Relaxed structures: 4H SiC(0001)B on P63mc GaN(0001)A

4 cells of SiC(0001)B on 4 of GaN(0001)A, with [2-1-10] along [11-20]; the film is strained by +3.5% and +3.5% in the plane and −0.7% along its normal. The learned potential PET-MAD placed the film on the substrate, for up to three pairs of terminations. DFT then relaxed up to 6 Å on each side of the interface, with the rest of the substrate held and the rest of the film rigid, and the same atoms of each slab alone.

The interface (40 C, 36 Ga, 36 N and 40 Si atoms), relaxed in r2SCAN+rVV10:
152
Lattice="6.3647 0 0 -3.1824 5.512 0 0 0 60.48" pbc="T T F"
N 1.593 0.886 6.632
N -0.026 3.689 6.634
N 3.21 3.69 6.632
Ga 0.217 1.96 7.24
Ga 2.969 1.961 7.238
Ga 1.592 4.343 7.239
Ga -1.589 4.594 7.177
N -0.011 1.831 9.173
N 3.195 1.831 9.172
N -1.59 4.594 9.196
N 1.592 4.606 9.172
Ga 1.593 0.893 9.807
Ga 4.774 0.918 9.805
Ga -0.022 3.688 9.806
Ga 3.207 3.688 9.807
N 1.591 0.919 11.756
N 4.774 0.919 11.756
N 0 3.675 11.756
N 3.182 3.675 11.756
Ga 0 1.837 12.395
Ga 3.182 1.837 12.395
Ga -1.591 4.593 12.395
Ga 1.591 4.593 12.395
N 0 1.837 14.347
N 3.182 1.837 14.347
N -1.591 4.593 14.347
N 1.591 4.593 14.347
Ga 1.591 0.919 14.986
Ga 4.774 0.919 14.986
Ga 0 3.675 14.986
Ga 3.182 3.675 14.986
N 1.591 0.919 16.938
N 4.774 0.919 16.938
N 0 3.675 16.938
N 3.182 3.675 16.938
Ga 0 1.837 17.577
Ga 3.182 1.837 17.577
Ga -1.591 4.593 17.577
Ga 1.591 4.593 17.577
N 0 1.837 19.53
N 3.182 1.837 19.53
N -1.591 4.593 19.53
N 1.591 4.593 19.53
Ga 1.591 0.919 20.169
Ga 4.774 0.919 20.169
Ga 0 3.675 20.169
Ga 3.182 3.675 20.169
N 1.591 0.919 22.121
N 4.774 0.919 22.121
N 0 3.675 22.121
N 3.182 3.675 22.121
Ga 0 1.837 22.76
Ga 3.182 1.837 22.76
Ga -1.591 4.593 22.76
Ga 1.591 4.593 22.76
N -0.001 1.837 24.713
N 3.182 1.835 24.712
N -1.591 4.594 24.712
N 1.589 4.594 24.712
Ga 1.591 0.918 25.341
Ga 4.772 0.918 25.341
Ga -0.001 3.675 25.341
Ga 3.181 3.675 25.34
N 1.587 0.92 27.299
N 4.774 0.92 27.299
N -0.001 3.671 27.299
N 3.181 3.674 27.277
Ga -0.002 1.837 27.889
Ga 3.181 1.846 27.949
Ga -1.601 4.588 27.948
Ga 1.598 4.588 27.949
N -0.002 1.835 30.002
C 3.181 1.844 29.981
C -1.598 4.588 29.98
C 1.597 4.588 29.981
Si 1.611 0.906 30.548
Si 4.751 0.906 30.547
Si -0.001 3.697 30.547
Si 3.182 3.674 30.553
C 1.578 0.924 32.44
C 4.784 0.924 32.44
C -0.001 3.659 32.44
C 3.181 3.674 32.46
Si -0.001 5.51 33.039
Si 1.594 2.756 33.057
Si 4.769 2.757 33.057
Si 3.181 5.507 33.057
C -0.001 5.511 34.947
C -0.001 0 34.96
C 1.589 2.754 34.96
C 4.774 2.754 34.96
Si 1.59 0.917 35.553
Si 4.773 0.917 35.553
Si -0.001 3.673 35.553
Si 3.182 3.673 35.553
C 1.59 0.918 37.444
C 4.772 0.918 37.444
C -0.001 3.674 37.444
C 3.181 3.674 37.444
Si -0.002 1.837 38.054
Si 3.181 1.837 38.054
Si -1.593 4.593 38.054
Si 1.589 4.593 38.054
C -0.002 1.837 39.95
C 3.181 1.837 39.95
C -1.593 4.593 39.95
C 1.59 4.593 39.95
Si 1.59 0.919 40.548
Si 4.772 0.919 40.548
Si -0.001 3.675 40.548
Si 3.181 3.675 40.548
C 1.591 0.917 42.439
C 4.773 0.917 42.439
C 0 3.674 42.439
C 3.182 3.674 42.439
Si 1.591 2.755 43.048
Si 4.773 2.755 43.048
Si 0 5.511 43.048
Si 3.182 5.511 43.048
C 1.591 2.755 44.944
C 4.773 2.755 44.944
C 0 5.511 44.944
C 3.182 5.511 44.944
Si 1.59 0.917 45.544
Si 4.773 0.917 45.544
Si -0.001 3.673 45.544
Si 3.182 3.673 45.544
C 1.59 0.918 47.434
C 4.772 0.918 47.434
C -0.001 3.674 47.434
C 3.181 3.674 47.434
Si -0.002 1.837 48.044
Si 3.181 1.837 48.044
Si -1.593 4.593 48.044
Si 1.589 4.593 48.044
C -0.003 1.816 49.943
C -1.609 4.603 49.943
C 1.607 4.603 49.943
C 3.18 1.838 49.991
Si -0.002 3.672 50.396
Si 1.583 0.915 50.564
Si 4.776 0.915 50.566
Si 3.182 3.682 50.565
C -0.003 3.675 52.181
C 1.574 0.91 52.548
C 3.179 3.691 52.549
C 4.786 0.909 52.552
Si -1.521 2.799 52.994
Si 1.517 2.798 52.993
Si -0.003 5.428 52.997
Si 3.18 5.511 53.202
C 0 3.673 53.866

The strained slab of 4H SiC(0001)B alone (40 C and 40 Si atoms), relaxed in r2SCAN+rVV10:
80
Lattice="6.3647 0 0 -3.1824 5.512 0 0 0 38.4" pbc="T T F"
C 3.183 1.881 7.266
C -1.63 4.571 7.267
C 1.63 4.571 7.266
Si 1.868 0.759 7.772
Si 4.497 0.758 7.773
Si 3.182 3.674 7.788
Si 0 3.994 7.773
C 1.564 0.934 9.66
C 4.8 0.933 9.661
C 0 3.643 9.661
C 3.183 3.674 9.71
Si 1.602 2.761 10.269
Si 4.763 2.761 10.269
Si 0 5.511 10.258
Si 3.182 5.499 10.269
C 0 0.004 12.18
C 3.182 0 12.167
C -1.587 2.753 12.18
C 1.587 2.753 12.18
Si 1.591 0.918 12.769
Si 4.774 0.918 12.769
Si 0 3.674 12.769
Si 3.183 3.674 12.769
C 1.591 0.919 14.659
C 4.773 0.919 14.659
C 0 3.675 14.659
C 3.182 3.675 14.659
Si -0.001 1.838 15.269
Si 3.182 1.838 15.269
Si -1.592 4.594 15.269
Si 1.59 4.594 15.269
C -0.001 1.838 17.166
C 3.182 1.838 17.166
C -1.592 4.594 17.166
C 1.591 4.594 17.166
Si 1.591 0.919 17.764
Si 4.773 0.919 17.764
Si 0 3.675 17.764
Si 3.182 3.675 17.764
C 1.592 0.918 19.655
C 4.774 0.918 19.655
C 0 3.674 19.655
C 3.183 3.674 19.655
Si 0.001 0 20.264
Si 3.183 0 20.264
Si -1.591 2.756 20.264
Si 1.592 2.756 20.264
C -1.59 2.755 22.16
C 1.592 2.755 22.16
C -3.182 5.511 22.16
C 0.001 5.511 22.16
Si 1.591 0.918 22.759
Si 4.774 0.918 22.759
Si 0 3.674 22.759
Si 3.183 3.674 22.759
C 1.591 0.919 24.65
C 4.773 0.919 24.65
C 0 3.675 24.65
C 3.182 3.675 24.65
Si -0.001 1.838 25.26
Si 3.182 1.838 25.26
Si -1.592 4.594 25.26
Si 1.59 4.594 25.26
C -0.002 1.817 27.158
C 3.18 1.839 27.207
C -1.609 4.604 27.158
C 1.608 4.603 27.159
Si -0.001 3.673 27.612
Si 1.584 0.916 27.779
Si 4.776 0.915 27.782
Si 3.183 3.683 27.78
C -0.002 3.676 29.397
C 1.575 0.911 29.764
C 4.787 0.91 29.768
C 3.179 3.692 29.765
Si -1.52 2.8 30.21
Si 1.518 2.799 30.209
Si -0.002 5.429 30.213
Si 6.364 0 30.418
C 0.001 3.674 31.081

The interface (40 C, 36 Ga, 36 N and 40 Si atoms), relaxed in r2SCAN+rVV10:
152
Lattice="6.3647 0 0 -3.1824 5.512 0 0 0 61.44" pbc="T T F"
Ga 3.207 3.675 6.77
N 3.183 3.672 8.702
N 1.587 0.918 8.849
N 4.774 0.918 8.848
N -0.002 3.671 8.85
Ga -0.001 1.836 9.243
Ga 3.182 1.805 9.294
Ga -1.565 4.608 9.295
Ga 1.565 4.607 9.292
N 0.001 1.837 11.307
N 3.183 1.847 11.303
N -1.599 4.588 11.303
N 1.6 4.588 11.302
Ga 1.589 0.92 11.875
Ga 4.778 0.92 11.875
Ga 0.001 3.671 11.875
Ga 3.183 3.675 11.899
N 1.591 0.919 13.858
N 4.774 0.919 13.858
N 0 3.675 13.858
N 3.182 3.675 13.858
Ga 0 1.837 14.498
Ga 3.182 1.837 14.498
Ga -1.591 4.593 14.498
Ga 1.591 4.593 14.498
N 0 1.837 16.45
N 3.182 1.837 16.45
N -1.591 4.593 16.45
N 1.591 4.593 16.45
Ga 1.591 0.919 17.089
Ga 4.774 0.919 17.089
Ga 0 3.675 17.089
Ga 3.182 3.675 17.089
N 1.591 0.919 19.041
N 4.774 0.919 19.041
N 0 3.675 19.041
N 3.182 3.675 19.041
Ga 0 1.837 19.68
Ga 3.182 1.837 19.68
Ga -1.591 4.593 19.68
Ga 1.591 4.593 19.68
N 0 1.837 21.633
N 3.182 1.837 21.633
N -1.591 4.593 21.633
N 1.591 4.593 21.633
Ga 1.591 0.919 22.272
Ga 4.774 0.919 22.272
Ga 0 3.675 22.272
Ga 3.182 3.675 22.272
N 1.591 0.919 24.224
N 4.774 0.919 24.224
N 0 3.675 24.224
N 3.182 3.675 24.224
Ga 0 1.837 24.863
Ga 3.182 1.837 24.863
Ga -1.591 4.593 24.863
Ga 1.591 4.593 24.863
N -0.008 1.841 26.825
N 3.189 1.841 26.825
N -1.592 4.585 26.825
N 1.59 4.593 26.792
Ga 1.59 0.918 27.442
Ga 4.773 0.902 27.444
Ga 0.013 3.682 27.444
Ga 3.168 3.682 27.444
N 4.772 0.786 29.411
N 1.59 0.918 29.36
N 0.112 3.739 29.411
N 3.066 3.74 29.411
Si 1.589 4.592 30.03
Ga 0.024 1.821 30.08
Ga 3.155 1.821 30.081
Ga -1.593 4.622 30.08
C 1.589 4.592 31.928
C -0.005 1.837 32.057
C 3.183 1.837 32.057
C -1.593 4.589 32.057
Si 0.003 0.001 32.611
Si 3.176 0.001 32.611
Si 1.589 2.749 32.611
Si 4.771 2.755 32.632
C 1.589 2.764 34.519
C 4.771 2.755 34.533
C 0.007 5.506 34.519
C 3.172 5.505 34.519
Si -0.005 1.837 35.114
Si 3.183 1.838 35.114
Si -1.593 4.589 35.114
Si 1.589 4.592 35.122
C -0.002 1.836 37.014
C 3.18 1.836 37.014
C -1.593 4.592 37.014
C 1.589 4.592 37.014
Si 1.589 0.917 37.624
Si 4.771 0.917 37.624
Si -0.002 3.673 37.624
Si 3.18 3.673 37.624
C 1.588 0.917 39.52
C 4.771 0.917 39.52
C -0.003 3.673 39.52
C 3.18 3.673 39.52
Si -0.003 1.836 40.119
Si 3.18 1.836 40.119
Si -1.594 4.592 40.119
Si 1.589 4.592 40.119
C -0.001 1.836 42.009
C 3.181 1.836 42.009
C -1.592 4.592 42.009
C 1.59 4.592 42.009
Si 1.59 2.755 42.619
Si 4.773 2.755 42.619
Si -0.001 5.511 42.619
Si 3.181 5.511 42.619
C 1.59 2.755 44.515
C 4.773 2.755 44.515
C -0.001 5.511 44.515
C 3.182 5.511 44.515
Si -0.001 1.836 45.114
Si 3.181 1.836 45.114
Si -1.592 4.592 45.114
Si 1.59 4.592 45.114
C -0.002 1.836 47.005
C 3.18 1.836 47.005
C -1.593 4.592 47.005
C 1.589 4.592 47.005
Si 1.589 0.917 47.614
Si 4.771 0.917 47.614
Si -0.002 3.673 47.614
Si 3.18 3.673 47.614
C 1.588 0.917 49.511
C 4.771 0.917 49.511
C -0.003 3.673 49.511
C 3.18 3.673 49.511
Si -0.003 1.836 50.109
Si 3.18 1.836 50.109
Si -1.594 4.592 50.109
Si 1.589 4.592 50.109
C 0.002 1.838 52.013
C 3.179 1.838 52.012
C -1.593 4.592 51.997
C 1.59 4.589 52.013
Si 1.59 2.756 52.528
Si -1.592 2.791 52.643
Si -3.152 5.494 52.644
Si -0.031 5.494 52.642
C 3.245 0.04 54.489
C 6.296 0.039 54.491
C 4.77 2.684 54.493
C 1.588 2.756 54.513
Si -0.064 1.803 54.688
Si 3.238 1.805 54.688
Si 1.587 4.663 54.687

The strained slab of 4H SiC(0001)B alone (40 C and 40 Si atoms), relaxed in r2SCAN+rVV10:
80
Lattice="6.3647 0 0 -3.1824 5.512 0 0 0 38.4" pbc="T T F"
Si -0.002 3.672 7.421
C -0.002 1.962 8.291
C -1.484 4.528 8.29
C 1.479 4.527 8.291
C 3.18 1.835 8.415
Si 3.18 5.51 8.656
Si 3.18 0.116 8.973
Si 1.691 2.695 8.973
Si 4.669 2.695 8.973
C 3.181 5.51 10.674
C -1.586 2.759 10.85
C 1.581 2.758 10.851
C -0.002 5.501 10.851
Si -0.002 1.832 11.388
Si 3.18 1.835 11.415
Si -1.596 4.593 11.388
Si 1.592 4.593 11.388
C -0.001 1.835 13.292
C 3.181 1.835 13.292
C -1.593 4.591 13.292
C 1.59 4.591 13.292
Si 1.589 0.916 13.902
Si 4.772 0.916 13.902
Si -0.002 3.672 13.902
Si 3.181 3.672 13.902
C 1.589 0.916 15.798
C 4.771 0.916 15.798
C -0.002 3.672 15.798
C 3.18 3.672 15.798
Si -0.002 1.835 16.396
Si 3.181 1.835 16.396
Si -1.593 4.591 16.396
Si 1.589 4.591 16.396
C -0.001 1.835 18.287
C 3.182 1.835 18.287
C -1.592 4.591 18.287
C 1.591 4.591 18.287
Si 1.591 2.754 18.896
Si 4.773 2.754 18.896
Si 0 5.51 18.896
Si 3.182 5.51 18.896
C 1.591 2.754 20.792
C 4.774 2.754 20.792
C 0 5.51 20.792
C 3.182 5.51 20.792
Si -0.001 1.835 21.392
Si 3.182 1.835 21.392
Si -1.592 4.591 21.392
Si 1.591 4.591 21.392
C -0.001 1.835 23.282
C 3.181 1.835 23.282
C -1.593 4.591 23.282
C 1.59 4.591 23.282
Si 1.589 0.916 23.892
Si 4.772 0.916 23.892
Si -0.002 3.672 23.892
Si 3.181 3.672 23.892
C 1.589 0.916 25.789
C 4.771 0.916 25.789
C -0.002 3.672 25.789
C 3.18 3.672 25.789
Si -0.002 1.835 26.387
Si 3.181 1.835 26.387
Si -1.593 4.591 26.387
Si 1.589 4.591 26.387
C 0.002 1.838 28.291
C 3.179 1.837 28.29
C -1.592 4.591 28.274
C 1.591 4.588 28.291
Si 1.591 2.755 28.806
Si -1.591 2.79 28.921
Si -3.151 5.493 28.922
Si -0.031 5.493 28.919
C 3.245 0.039 30.766
C 6.297 0.038 30.769
C 4.771 2.683 30.771
C 1.588 2.756 30.791
Si -0.063 1.802 30.966
Si 3.239 1.804 30.966
Si 1.588 4.662 30.965

The interface (40 C, 36 Ga, 36 N and 40 Si atoms), relaxed in r2SCAN+rVV10:
152
Lattice="6.3647 0 0 -3.1824 5.512 0 0 0 61.44" pbc="T T F"
Ga 3.207 3.675 6.726
N 3.183 3.672 8.658
N 1.587 0.918 8.805
N 4.774 0.918 8.805
N -0.002 3.671 8.806
Ga -0.001 1.836 9.199
Ga 1.565 4.607 9.248
Ga 3.182 1.805 9.25
Ga -1.565 4.608 9.252
N 0.001 1.837 11.263
N 3.183 1.847 11.259
N -1.599 4.588 11.259
N 1.6 4.588 11.258
Ga 1.589 0.92 11.831
Ga 4.778 0.92 11.831
Ga 0.001 3.671 11.831
Ga 3.183 3.675 11.855
N 1.591 0.919 13.815
N 4.774 0.919 13.815
N 0 3.675 13.815
N 3.182 3.675 13.815
Ga 0 1.837 14.454
Ga 3.182 1.837 14.454
Ga -1.591 4.593 14.454
Ga 1.591 4.593 14.454
N 0 1.837 16.406
N 3.182 1.837 16.406
N -1.591 4.593 16.406
N 1.591 4.593 16.406
Ga 1.591 0.919 17.045
Ga 4.774 0.919 17.045
Ga 0 3.675 17.045
Ga 3.182 3.675 17.045
N 1.591 0.919 18.998
N 4.774 0.919 18.998
N 0 3.675 18.998
N 3.182 3.675 18.998
Ga 0 1.837 19.637
Ga 3.182 1.837 19.637
Ga -1.591 4.593 19.637
Ga 1.591 4.593 19.637
N 0 1.837 21.589
N 3.182 1.837 21.589
N -1.591 4.593 21.589
N 1.591 4.593 21.589
Ga 1.591 0.919 22.228
Ga 4.774 0.919 22.228
Ga 0 3.675 22.228
Ga 3.182 3.675 22.228
N 1.591 0.919 24.18
N 4.774 0.919 24.18
N 0 3.675 24.18
N 3.182 3.675 24.18
Ga 0 1.837 24.819
Ga 3.182 1.837 24.819
Ga -1.591 4.593 24.819
Ga 1.591 4.593 24.819
N 1.591 4.593 26.749
N -0.008 1.841 26.78
N 3.189 1.841 26.78
N -1.592 4.585 26.78
Ga 1.591 0.918 27.398
Ga 4.773 0.902 27.401
Ga 0.013 3.682 27.401
Ga 3.168 3.682 27.401
N 1.59 0.918 29.315
N 4.772 0.785 29.366
N 0.113 3.74 29.366
N 3.067 3.74 29.366
Ga 0.028 1.819 30.046
Ga 3.152 1.819 30.046
Ga -1.593 4.626 30.046
Si 1.59 4.592 29.99
C 1.59 4.592 31.895
C -0.001 1.836 32.026
C 3.181 1.836 32.026
C -1.592 4.593 32.026
Si 1.59 0.917 32.601
Si 4.772 0.923 32.571
Si -0.006 3.671 32.571
Si 3.186 3.671 32.571
C 1.59 0.917 34.493
C 4.772 0.906 34.472
C 0.009 3.679 34.472
C 3.172 3.679 34.472
Si 1.59 2.755 35.086
Si 4.773 2.755 35.073
Si -0.001 5.511 35.086
Si 3.181 5.511 35.086
C 1.59 2.755 36.987
C 4.773 2.755 36.987
C -0.001 5.511 36.987
C 3.181 5.511 36.987
Si 1.59 0.917 37.586
Si 4.772 0.917 37.586
Si -0.002 3.674 37.586
Si 3.181 3.674 37.586
C 1.589 0.918 39.477
C 4.771 0.918 39.477
C -0.002 3.674 39.477
C 3.18 3.674 39.477
Si -0.003 1.837 40.086
Si 3.18 1.837 40.086
Si -1.594 4.593 40.086
Si 1.589 4.593 40.086
C -0.002 1.837 41.983
C 3.18 1.837 41.983
C -1.594 4.593 41.983
C 1.589 4.593 41.983
Si 1.589 0.919 42.581
Si 4.771 0.919 42.581
Si -0.002 3.675 42.581
Si 3.18 3.675 42.581
C 1.59 0.918 44.472
C 4.772 0.918 44.472
C -0.001 3.674 44.472
C 3.181 3.674 44.472
Si 1.59 2.755 45.081
Si 4.772 2.755 45.081
Si -0.001 5.511 45.081
Si 3.181 5.511 45.081
C 1.59 2.755 46.977
C 4.773 2.755 46.977
C -0.001 5.511 46.977
C 3.181 5.511 46.977
Si 1.59 0.917 47.576
Si 4.772 0.917 47.576
Si -0.002 3.674 47.576
Si 3.181 3.674 47.576
C 1.589 0.918 49.467
C 4.771 0.918 49.467
C -0.002 3.674 49.467
C 3.18 3.674 49.467
Si -0.003 1.837 50.077
Si 3.18 1.837 50.077
Si -1.594 4.593 50.077
Si 1.589 4.593 50.077
C -0.006 1.836 51.988
C 3.181 1.839 51.988
C -1.594 4.59 51.988
C 1.588 4.593 51.954
Si 1.588 0.917 52.504
Si 4.769 0.922 52.596
Si -0.006 3.671 52.595
Si 3.184 3.672 52.596
C 4.771 0.824 54.477
C 1.588 0.914 54.513
C 0.076 3.716 54.476
C 3.107 3.714 54.48
Si 1.591 2.81 54.734
Si 0.046 5.481 54.733
Si 3.131 5.479 54.733

The strained slab of 4H SiC(0001)B alone (40 C and 40 Si atoms), relaxed in r2SCAN+rVV10:
80
Lattice="6.3647 0 0 -3.1824 5.512 0 0 0 38.4" pbc="T T F"
Si 1.592 2.755 7.388
C 0.108 1.898 8.252
C 3.075 1.898 8.252
C 1.592 4.468 8.252
C -1.59 4.592 8.367
Si 4.774 0.917 8.613
Si 1.592 0.799 8.927
Si -0.102 3.732 8.927
Si 3.286 3.733 8.927
C 4.774 0.918 10.63
C 1.592 0.929 10.799
C 0.01 3.668 10.799
C 3.174 3.668 10.799
Si 3.191 0.004 11.357
Si 6.358 0.003 11.357
Si 4.774 2.746 11.358
Si 1.592 2.755 11.385
C -1.59 2.755 13.267
C 1.592 2.755 13.267
C -3.181 5.511 13.267
C 0.001 5.511 13.267
Si 1.592 0.918 13.866
Si 4.774 0.918 13.866
Si 0 3.674 13.866
Si 3.183 3.674 13.866
C 1.591 0.919 15.757
C 4.774 0.919 15.757
C 0 3.675 15.757
C 3.182 3.675 15.757
Si 0 1.838 16.367
Si 3.182 1.838 16.367
Si -1.592 4.594 16.367
Si 1.591 4.594 16.367
C 0 1.838 18.263
C 3.182 1.838 18.263
C -1.592 4.594 18.263
C 1.591 4.594 18.263
Si 1.591 0.919 18.862
Si 4.774 0.919 18.862
Si 0 3.675 18.862
Si 3.182 3.675 18.862
C 1.592 0.918 20.752
C 4.774 0.918 20.752
C 0.001 3.674 20.752
C 3.183 3.674 20.752
Si 0.001 -0.001 21.362
Si 3.183 -0.001 21.362
Si -1.59 2.756 21.362
Si 1.592 2.756 21.362
C -1.59 2.755 23.258
C 1.592 2.755 23.258
C -3.181 5.511 23.258
C 0.001 5.511 23.258
Si 1.592 0.918 23.857
Si 4.774 0.918 23.857
Si 0 3.674 23.857
Si 3.183 3.674 23.857
C 1.591 0.919 25.748
C 4.774 0.919 25.748
C 0 3.675 25.748
C 3.182 3.675 25.748
Si 0 1.838 26.358
Si 3.182 1.838 26.358
Si -1.592 4.594 26.358
Si 1.591 4.594 26.358
C 1.59 4.594 28.235
C -0.004 1.837 28.268
C 3.183 1.839 28.269
C -1.592 4.591 28.268
Si 1.59 0.918 28.785
Si 4.771 0.922 28.877
Si -0.004 3.672 28.875
Si 3.187 3.673 28.877
C 4.773 0.825 30.758
C 1.59 0.915 30.794
C 0.078 3.717 30.756
C 3.109 3.715 30.76
Si 1.593 2.811 31.014
Si 0.048 5.481 31.014
Si 3.133 5.48 31.013
